Relaxed surfaces of Pt2AlLi (P21)

Miller indices refer to the conventional cell with roughly a = 4.8 Å, b = 4.8 Å, c = 4.8 Å, beta = 90.0°. A slab's termination, or an adsorbate's site, needn't be the most stable one. Unless it was free, the lattice is the bulk crystal's, which may come from another functional.

A (100) slab (6 Al, 6 Li and 12 Pt atoms), relaxed in r2SCAN:
24
Lattice="4.7861 0 0 0 4.8397 0 0 0 27.2172" pbc="T T F"
Li 0.386 4.05 6.848
Pt 2.78 3.016 7.407
Al 2.64 0.608 7.956
Pt 0.34 1.619 8.107
Pt 4.176 4.223 9.54
Al 1.717 3.174 9.595
Li 4.184 1.731 10.448
Pt 1.743 0.744 10.51
Pt 2.77 3.167 11.897
Li 0.328 4.141 11.961
Al 2.72 0.797 12.834
Pt 0.361 1.769 12.927
Pt 4.108 4.188 14.29
Al 1.749 3.217 14.383
Pt 1.699 0.747 15.32
Li 4.141 1.722 15.256
Pt 2.726 3.164 16.707
Li 0.285 4.151 16.769
Al 2.752 0.754 17.622
Pt 0.293 1.803 17.677
Pt 4.129 4.039 19.11
Al 1.829 3.028 19.261
Pt 1.689 0.596 19.81
Li 4.083 1.63 20.37

A (10-1) slab (6 Al, 6 Li and 12 Pt atoms), relaxed in r2SCAN:
24
Lattice="4.8397 0 0 0 6.7318 0 0 0 24.0989" pbc="T T F"
Li 0.602 2.371 6.913
Al 1.767 5.279 7.908
Pt 3.065 3.222 8.021
Pt 4.217 5.806 8.338
Pt 1.753 0.868 8.713
Pt 0.651 3.422 9.288
Al 4.129 1.309 9.442
Li 3.215 4.326 10.198
Li 0.718 5.829 10.471
Al 1.687 1.999 11.129
Pt 3.081 6.675 11.347
Pt 4.157 2.527 11.863
Pt 1.738 4.283 12.236
Pt 0.662 0.135 12.752
Al 4.107 4.811 12.97
Li 3.138 0.981 13.628
Li 0.796 2.484 13.901
Al 1.71 5.501 14.657
Pt 3.071 3.388 14.811
Pt 4.173 5.942 15.386
Pt 1.798 1.004 15.761
Pt 0.645 3.588 16.078
Al 4.187 1.531 16.191
Li 3.022 4.439 17.185

A (010) slab (6 Al, 6 Li and 12 Pt atoms), relaxed in r2SCAN with the first 8 atoms held:
24
Lattice="4.7861 0 0 -0.0793 4.8128 0 0 0 27.3349" pbc="T T F"
Pt 0.424 4.143 11.95
Li 4.298 1.672 11.997
Al 2.785 4.035 12.919
Pt 1.857 1.686 12.965
Pt 4.283 0.67 14.369
Li 0.409 3.141 14.416
Al 1.922 0.778 15.339
Pt 2.85 3.127 15.385
Li 4.296 1.628 6.805
Pt 0.529 4.063 7.353
Al 2.92 3.88 8.032
Pt 1.885 1.596 8.147
Pt 4.23 0.683 9.495
Li 0.418 3.096 9.595
Al 1.899 0.757 10.493
Pt 2.834 3.105 10.574
Pt 0.418 4.128 16.795
Li 4.266 1.664 16.87
Pt 1.817 1.717 17.738
Al 2.807 4.101 17.735
Pt 4.423 0.698 19.259
Li 0.477 3.16 19.59
Pt 2.868 3.175 19.999
Al 2.029 0.721 20.077

A (10-2) slab (10 Al, 10 Li and 20 Pt atoms), relaxed in r2SCAN:
40
Lattice="4.8397 0 0 0 10.6802 0 0 0 23.5158" pbc="T T F"
Li 0.686 5.183 7.027
Pt 0.754 2.328 7.299
Li 3.203 3.326 7.272
Al 1.748 8.026 7.252
Pt 1.764 10.475 7.387
Pt 4.18 8.635 7.54
Al 4.127 0.428 7.797
Pt 3.082 6.05 7.879
Pt 0.679 6.709 9.159
Pt 1.705 4.05 9.339
Al 1.661 1.505 9.409
Li 0.725 9.368 9.531
Pt 4.08 2.302 9.749
Li 3.206 7.727 9.711
Al 4.078 4.806 9.882
Pt 3.123 10.293 10.041
Al 1.659 5.858 11.353
Pt 0.656 0.378 11.474
Li 0.733 3.018 11.619
Pt 1.709 8.368 11.649
Li 3.153 1.285 11.897
Pt 4.129 6.615 11.866
Pt 3.076 3.925 12.042
Al 4.078 9.125 12.163
Pt 0.703 4.69 13.475
Al 1.659 10.178 13.634
Pt 1.66 2.001 13.767
Li 0.786 7.256 13.805
Li 3.144 5.615 13.985
Al 4.081 2.798 14.107
Pt 4.125 0.253 14.177
Pt 3.098 8.275 14.357
Pt 0.662 8.934 15.637
Al 1.708 3.876 15.719
Pt 1.76 6.348 15.976
Pt 4.184 4.508 16.129
Li 0.783 0.977 16.244
Pt 3.174 1.975 16.217
Al 4.167 6.958 16.263
Li 3.106 9.801 16.489
